Relaxed structures: Pmmn Cu3Al(100) on P63/mmc Cr2AlC(0001)

4 cells of Cu3Al(100) on 13 of Cr2AlC(0001), with [012] along [7-5-20]; the film is strained by −0.1% and −2.0% in the plane and +0.7% along its normal. The learned potential PET-MAD placed the film on the substrate, for up to three pairs of terminations. DFT then relaxed up to 6 Å on each side of the interface, with the rest of the substrate held and the rest of the film rigid, and the same atoms of each slab alone.

The interface (50 Al, 26 C, 52 Cr and 72 Cu atoms), relaxed in r2SCAN+rVV10:
200
Lattice="-2.8242 9.7834 0 -7.0606 -7.3376 0 0 0 38.4" pbc="T T F"
Al -7.065 -5.701 7.52
Al -5.653 -3.255 7.52
Al -7.065 -0.809 7.52
Al -4.241 -0.809 7.52
Al -1.417 -0.809 7.52
Al -8.477 1.637 7.52
Al -5.653 1.637 7.52
Al -2.829 1.637 7.52
Al -7.065 4.082 7.52
Al -4.241 4.082 7.52
Al -1.417 4.082 7.52
Al -5.653 6.528 7.52
Al -2.829 6.528 7.52
Cr -7.061 -4.073 9.695
Cr -4.237 -4.074 9.695
Cr -8.473 -1.628 9.695
Cr -5.649 -1.628 9.695
Cr -2.824 -1.628 9.695
Cr -7.061 0.818 9.695
Cr -4.237 0.818 9.695
Cr -1.412 0.818 9.695
Cr -8.473 3.264 9.695
Cr -5.649 3.264 9.695
Cr -2.824 3.264 9.695
Cr -4.237 5.71 9.695
Cr -2.824 8.156 9.695
C -7.061 -7.334 10.753
C -5.649 -4.888 10.753
C -7.061 -2.442 10.753
C -4.236 -2.442 10.753
C -8.473 0.004 10.753
C -5.649 0.004 10.753
C -2.824 0.004 10.753
C -7.061 2.45 10.753
C -4.236 2.45 10.753
C -1.412 2.45 10.753
C -5.649 4.895 10.753
C -2.824 4.895 10.753
C -4.236 7.341 10.753
Cr -7.06 -5.704 11.834
Cr -5.647 -3.258 11.834
Cr -7.06 -0.813 11.834
Cr -4.235 -0.813 11.834
Cr -1.411 -0.813 11.834
Cr -8.472 1.633 11.834
Cr -5.647 1.633 11.834
Cr -2.823 1.633 11.834
Cr -7.06 4.079 11.834
Cr -4.235 4.079 11.834
Cr -1.411 4.079 11.834
Cr -5.647 6.525 11.834
Cr -2.823 6.525 11.834
Al -7.074 -4.069 13.91
Al -4.238 -4.089 13.916
Al -8.48 -1.627 13.915
Al -5.648 -1.632 13.911
Al -2.829 -1.648 13.908
Al -7.049 0.821 13.91
Al -4.23 0.818 13.917
Al -1.422 0.821 13.907
Al -8.467 3.265 13.909
Al -5.64 3.262 13.926
Al -2.834 3.268 13.925
Al -4.243 5.696 13.922
Al -2.824 8.149 13.905
Cr -7.067 -5.7 15.975
Cr -5.658 -3.272 15.986
Cr -7.059 -0.817 15.986
Cr -4.234 -0.822 15.989
Cr -1.428 -0.826 15.967
Cr -8.459 1.623 15.978
Cr -5.628 1.625 16.019
Cr -2.824 1.652 16.02
Cr -7.046 4.051 16.022
Cr -1.424 4.088 16.014
Cr -5.669 6.491 16.015
Cr -2.843 6.51 16.002
Cr -4.24 4.078 16.062
C -8.486 0.022 17.037
C -2.798 -0.004 17.048
C -0.013 -0.001 17.005
C -5.663 -4.92 17.052
C -4.251 -2.468 17.061
C -7.073 -2.441 17.065
C -5.633 -0.003 17.071
C -7.055 2.424 17.093
C -4.213 2.449 17.14
C -1.408 2.453 17.088
C -2.84 4.922 17.131
C -4.251 7.347 17.058
C -5.669 4.863 17.153
Cr -7.045 -4.069 18.113
Cr -4.302 -4.097 18.122
Cr -8.461 -1.567 18.11
Cr -5.65 -1.641 18.085
Cr -2.852 -1.627 18.101
Cr -7.061 0.77 18.113
Cr -4.187 0.778 18.113
Cr -1.377 0.801 18.095
Cr -8.509 3.211 18.088
Cr -4.289 5.766 18.139
Cr -2.843 8.19 18.086
Cr -5.655 3.187 18.164
Cr -2.761 3.303 18.154
Cu -5.922 -3.078 20.243
Cu -4.293 -1.221 20.233
Cu -6.793 -0.74 20.238
Cu -9.102 -0.124 20.249
Cu -2.588 0.464 20.249
Cu -0.849 2.244 20.248
Cu -2.833 9.732 20.223
Al -5.314 -5.408 20.29
Al -5.225 1.195 20.321
Cu -7.517 1.949 20.257
Al -1.34 4.591 20.301
Cu -6.204 6.204 20.304
Al -4.436 7.857 20.282
Cu -3.368 2.811 20.416
Cu -3.698 5.301 20.417
Cu -5.672 3.821 20.467
Cu -6.46 -4.517 22.366
Al -4.613 -2.719 22.407
Cu -7.079 -2.107 22.4
Cu -2.843 -0.949 22.389
Cu -5.331 -0.296 22.4
Al -7.758 0.395 22.375
Al -1.124 0.906 22.376
Cu -6.049 2.235 22.439
Cu -8.513 2.844 22.396
Cu -1.845 3.357 22.421
Cu -2.431 5.856 22.45
Cu -4.904 6.428 22.417
Cu -3.149 8.278 22.386
Cu -3.597 1.467 22.454
Al -4.252 3.995 22.541
Cu -6.77 4.671 22.468
Al -5.344 -5.535 24.509
Cu -6.032 -3.102 24.506
Cu -4.27 -1.271 24.505
Cu -6.741 -0.679 24.511
Cu -2.503 0.541 24.52
Al -4.997 1.17 24.524
Cu -7.454 1.795 24.515
Cu -0.747 2.377 24.5
Al -1.436 4.814 24.518
Cu -3.895 5.455 24.547
Cu -6.362 6.073 24.532
Cu -2.13 7.295 24.516
Al -4.599 7.891 24.5
Cu -2.843 9.723 24.5
Cu -3.205 2.968 24.556
Cu -5.696 3.638 24.556
Cu -6.388 -4.545 26.624
Al -4.628 -2.708 26.621
Cu -7.093 -2.103 26.622
Cu -2.857 -0.876 26.624
Cu -5.324 -0.267 26.624
Al -7.805 0.35 26.621
Al -1.097 0.961 26.621
Cu -3.563 1.566 26.622
Cu -6.035 2.181 26.624
Cu -8.501 2.79 26.624
Cu -1.793 3.402 26.624
Al -4.274 4.019 26.621
Cu -6.74 4.623 26.622
Cu -2.504 5.85 26.624
Cu -4.97 6.459 26.624
Cu -3.21 8.292 26.622
Cu -6.028 -3.114 28.704
Cu -4.273 -1.295 28.705
Cu -6.744 -0.675 28.701
Cu -2.498 0.555 28.704
Al -4.973 1.153 28.712
Cu -7.451 1.762 28.705
Cu -0.743 2.373 28.705
Cu -3.214 2.994 28.701
Cu -5.675 3.612 28.704
Al -8.15 4.21 28.712
Al -1.442 4.822 28.712
Cu -3.92 5.431 28.705
Cu -6.391 6.052 28.701
Cu -2.145 7.281 28.704
Al -4.62 7.879 28.712
Cu -2.861 9.72 28.701
Cu -6.387 -4.541 30.79
Cu -7.095 -2.092 30.795
Cu -2.857 -0.872 30.79
Cu -5.326 -0.258 30.796
Cu -3.565 1.577 30.795
Cu -6.034 2.185 30.79
Cu -8.504 2.799 30.796
Cu -1.796 3.411 30.796
Cu -6.742 4.634 30.795
Cu -2.504 5.854 30.79
Cu -4.973 6.468 30.796
Cu -3.212 8.303 30.795
Al -4.623 -2.706 30.887
Al -7.8 0.352 30.887
Al -1.092 0.963 30.887
Al -4.27 4.02 30.887

The strained slab of Pmmn Cu3Al(100) alone (24 Al and 72 Cu atoms), relaxed in r2SCAN+rVV10:
96
Lattice="-2.8242 9.7834 0 -7.0606 -7.3376 0 0 0 24" pbc="T T F"
Al -4.976 1.182 6.661
Al -8.154 4.24 6.661
Al -1.446 4.851 6.661
Al -4.623 7.909 6.661
Cu -6.031 -3.102 6.773
Cu -4.261 -1.272 6.774
Cu -6.732 -0.658 6.78
Cu -2.501 0.567 6.773
Cu -7.438 1.785 6.775
Cu -0.73 2.397 6.775
Cu -3.202 3.01 6.78
Cu -5.679 3.624 6.773
Cu -3.908 5.454 6.775
Cu -6.379 6.068 6.78
Cu -2.148 7.293 6.773
Cu -2.849 9.736 6.78
Cu -7.107 -2.118 8.847
Cu -5.323 -0.261 8.85
Cu -3.577 1.551 8.847
Cu -6.754 4.608 8.847
Cu -3.224 8.277 8.847
Cu -6.392 -4.556 8.873
Al -4.635 -2.716 8.855
Cu -2.862 -0.887 8.873
Al -7.813 0.341 8.855
Al -1.105 0.953 8.855
Cu -6.039 2.17 8.873
Cu -8.5 2.796 8.85
Cu -1.793 3.407 8.85
Al -4.282 4.01 8.855
Cu -2.509 5.839 8.873
Cu -4.97 6.465 8.85
Cu -6.045 -3.134 10.944
Cu -4.284 -1.304 10.943
Cu -6.739 -0.701 10.938
Cu -2.514 0.535 10.944
Cu -7.462 1.753 10.944
Cu -0.754 2.365 10.944
Cu -3.209 2.968 10.938
Cu -5.692 3.592 10.943
Cu -3.931 5.422 10.944
Cu -6.386 6.025 10.938
Cu -2.162 7.261 10.944
Cu -2.856 9.694 10.938
Al -4.983 1.143 10.95
Al -8.16 4.2 10.95
Al -1.453 4.811 10.95
Al -4.63 7.869 10.95
Cu -6.392 -4.545 13.046
Al -4.632 -2.707 13.043
Cu -7.097 -2.103 13.043
Cu -2.861 -0.876 13.046
Cu -5.328 -0.267 13.046
Al -7.809 0.35 13.043
Al -1.101 0.961 13.043
Cu -3.567 1.566 13.043
Cu -6.039 2.181 13.046
Cu -8.505 2.791 13.046
Cu -1.797 3.402 13.046
Al -4.279 4.019 13.043
Cu -6.744 4.623 13.043
Cu -2.508 5.85 13.046
Cu -4.974 6.459 13.046
Cu -3.214 8.292 13.043
Cu -6.032 -3.114 15.126
Cu -4.278 -1.295 15.127
Cu -6.748 -0.674 15.123
Cu -2.502 0.555 15.126
Al -4.977 1.153 15.134
Cu -7.455 1.762 15.127
Cu -0.747 2.373 15.127
Cu -3.218 2.994 15.123
Cu -5.679 3.612 15.126
Al -8.154 4.21 15.134
Al -1.446 4.822 15.134
Cu -3.924 5.431 15.127
Cu -6.395 6.052 15.123
Cu -2.149 7.281 15.126
Al -4.624 7.879 15.134
Cu -2.865 9.721 15.123
Cu -6.391 -4.54 17.212
Cu -7.099 -2.092 17.217
Cu -2.861 -0.872 17.212
Cu -5.33 -0.258 17.218
Cu -3.569 1.577 17.217
Cu -6.038 2.186 17.212
Cu -8.508 2.799 17.218
Cu -1.8 3.411 17.218
Cu -6.746 4.634 17.217
Cu -2.508 5.854 17.212
Cu -4.977 6.468 17.218
Cu -3.216 8.303 17.217
Al -4.627 -2.705 17.309
Al -7.804 0.352 17.309
Al -1.096 0.963 17.309
Al -4.274 4.021 17.309

The interface (50 Al, 26 C, 52 Cr and 72 Cu atoms), relaxed in r2SCAN+rVV10:
200
Lattice="-2.8242 9.7834 0 -7.0606 -7.3376 0 0 0 38.4" pbc="T T F"
Cr -7.058 -5.707 7.574
Cr -5.646 -3.261 7.574
Cr -7.058 -0.815 7.574
Cr -4.234 -0.815 7.574
Cr -1.41 -0.815 7.574
Cr -8.47 1.631 7.574
Cr -5.646 1.631 7.574
Cr -2.822 1.631 7.574
Cr -7.058 4.077 7.574
Cr -4.234 4.077 7.574
Cr -1.41 4.077 7.574
Cr -5.646 6.523 7.574
Cr -2.822 6.523 7.574
C -7.059 -7.336 8.585
C -5.647 -4.89 8.585
C -7.059 -2.445 8.585
C -4.235 -2.445 8.585
C -8.471 0.001 8.585
C -5.647 0.001 8.585
C -2.823 0.001 8.585
C -7.059 2.447 8.585
C -4.235 2.447 8.585
C -1.411 2.447 8.585
C -5.647 4.893 8.585
C -2.823 4.893 8.585
C -4.235 7.339 8.585
Cr -7.057 -4.075 9.679
Cr -4.232 -4.075 9.679
Cr -8.469 -1.629 9.679
Cr -5.645 -1.629 9.679
Cr -2.82 -1.629 9.679
Cr -7.057 0.816 9.679
Cr -4.232 0.816 9.679
Cr -1.408 0.816 9.679
Cr -8.469 3.262 9.679
Cr -5.645 3.262 9.679
Cr -2.82 3.262 9.679
Cr -4.232 5.708 9.679
Cr -2.82 8.154 9.679
Al -7.061 -5.707 11.778
Al -5.649 -3.261 11.778
Al -7.061 -0.815 11.778
Al -4.236 -0.815 11.778
Al -1.412 -0.815 11.778
Al -8.473 1.631 11.778
Al -5.649 1.631 11.778
Al -2.824 1.631 11.778
Al -7.061 4.076 11.778
Al -4.236 4.076 11.778
Al -1.412 4.076 11.778
Al -5.649 6.522 11.778
Al -2.824 6.522 11.778
Cr -7.064 -4.083 13.846
Cr -8.477 -1.627 13.845
Cr -5.645 -1.628 13.845
Cr -4.241 -4.084 13.853
Cr -2.827 -1.627 13.855
Cr -7.053 0.817 13.858
Cr -4.23 0.821 13.862
Cr -1.411 0.816 13.858
Cr -8.47 3.249 13.863
Cr -5.649 3.261 13.866
Cr -2.828 3.268 13.857
Cr -4.246 5.709 13.857
Cr -2.824 8.152 13.857
C -5.652 -4.905 14.918
C -7.061 -2.449 14.896
C -4.244 -2.447 14.914
C -8.469 -0.004 14.917
C -5.639 0.002 14.921
C -2.821 0.005 14.929
C -9.88 2.439 14.93
C -7.054 2.437 14.94
C -4.232 2.456 14.934
C -1.414 2.45 14.92
C -5.66 4.89 14.932
C -2.833 4.901 14.918
C -4.245 7.336 14.921
Cr -7.066 -5.71 15.989
Cr -5.663 -3.273 15.965
Cr -7.05 -0.829 15.967
Cr -4.235 -0.82 15.991
Cr -1.411 -0.821 15.983
Cr -8.462 1.608 16
Cr -5.627 1.627 16
Cr -2.816 1.646 15.993
Cr -7.072 4.064 16
Cr -4.242 4.095 16.002
Cr -1.412 4.093 15.968
Cr -5.672 6.523 15.984
Cr -2.826 6.527 15.983
Al -7.111 -4.076 17.989
Al -4.352 -4.143 18.043
Al -5.63 -1.682 17.994
Al -8.468 -1.573 18.016
Al -2.834 -1.591 18.022
Al -6.927 0.731 18.005
Al -1.383 0.787 18.023
Al -8.504 3.149 18.047
Al -2.818 3.383 18.024
Al -4.341 5.812 18.018
Al -4.117 0.873 18.073
Al -5.651 3.273 18.061
Al -2.833 8.12 18.063
Cu -5.929 -3.441 20.082
Cu -6.801 -0.986 20.088
Cu -1.419 4.388 20.089
Cu -2.535 0.149 20.171
Cu -2.146 6.9 20.206
Cu -4.558 7.502 20.173
Cu -2.86 9.443 20.182
Cu -5.077 0.805 20.299
Cu -3.256 2.537 20.27
Cu -8.071 3.953 20.296
Cu -6.26 5.671 20.3
Al -4.264 -1.627 20.384
Al -7.506 1.501 20.447
Al -0.689 2.035 20.381
Cu -5.65 3.228 20.466
Al -3.832 4.967 20.451
Al -7.062 -2.465 22.298
Cu -6.353 -4.88 22.401
Cu -4.588 -3.084 22.383
Cu -2.813 -1.247 22.372
Cu -5.34 -0.628 22.403
Cu -7.775 -0.025 22.395
Cu -1.092 0.588 22.371
Al -3.564 1.182 22.405
Cu -8.532 2.477 22.436
Cu -1.808 3.066 22.368
Cu -2.443 5.5 22.403
Cu -4.941 6.12 22.412
Al -3.173 7.939 22.36
Cu -6.018 1.8 22.475
Cu -4.242 3.637 22.487
Al -6.711 4.269 22.479
Cu -6.011 -3.469 24.499
Al -4.243 -1.64 24.493
Cu -6.731 -1.029 24.493
Cu -2.476 0.189 24.51
Cu -4.962 0.803 24.523
Al -7.438 1.429 24.514
Al -0.722 2.034 24.486
Cu -3.186 2.635 24.515
Cu -5.653 3.244 24.549
Cu -8.146 3.882 24.528
Cu -1.421 4.487 24.488
Al -3.889 5.101 24.515
Cu -6.37 5.708 24.517
Cu -2.124 6.924 24.514
Cu -4.604 7.548 24.502
Cu -2.854 9.37 24.508
Cu -6.373 -4.913 26.613
Cu -4.603 -3.077 26.615
Al -7.084 -2.46 26.613
Cu -2.842 -1.244 26.613
Cu -5.314 -0.629 26.615
Cu -7.78 -0.02 26.615
Cu -1.073 0.592 26.615
Al -3.554 1.208 26.613
Cu -6.02 1.813 26.613
Cu -8.491 2.428 26.615
Cu -1.784 3.039 26.615
Cu -4.25 3.649 26.615
Al -6.731 4.266 26.613
Cu -2.489 5.482 26.613
Cu -4.961 6.097 26.615
Al -3.201 7.934 26.613
Cu -6.024 -3.485 28.693
Al -4.252 -1.657 28.704
Cu -6.73 -1.048 28.697
Cu -2.493 0.184 28.693
Cu -4.955 0.802 28.695
Al -7.429 1.4 28.704
Al -0.722 2.011 28.704
Cu -3.2 2.62 28.697
Cu -5.671 3.241 28.693
Cu -8.132 3.859 28.695
Cu -1.424 4.471 28.695
Al -3.899 5.069 28.704
Cu -6.377 5.678 28.697
Cu -2.14 6.91 28.693
Cu -4.602 7.528 28.695
Cu -2.847 9.347 28.697
Cu -6.374 -4.902 30.787
Cu -4.606 -3.068 30.788
Cu -2.844 -1.233 30.787
Cu -5.314 -0.625 30.782
Cu -7.783 -0.011 30.788
Cu -1.075 0.601 30.788
Cu -6.021 1.824 30.787
Cu -8.491 2.432 30.782
Cu -1.783 3.044 30.782
Cu -4.253 3.658 30.788
Cu -2.491 5.493 30.787
Cu -4.961 6.101 30.782
Al -7.079 -2.459 30.879
Al -3.549 1.21 30.879
Al -6.726 4.268 30.879
Al -3.196 7.936 30.879
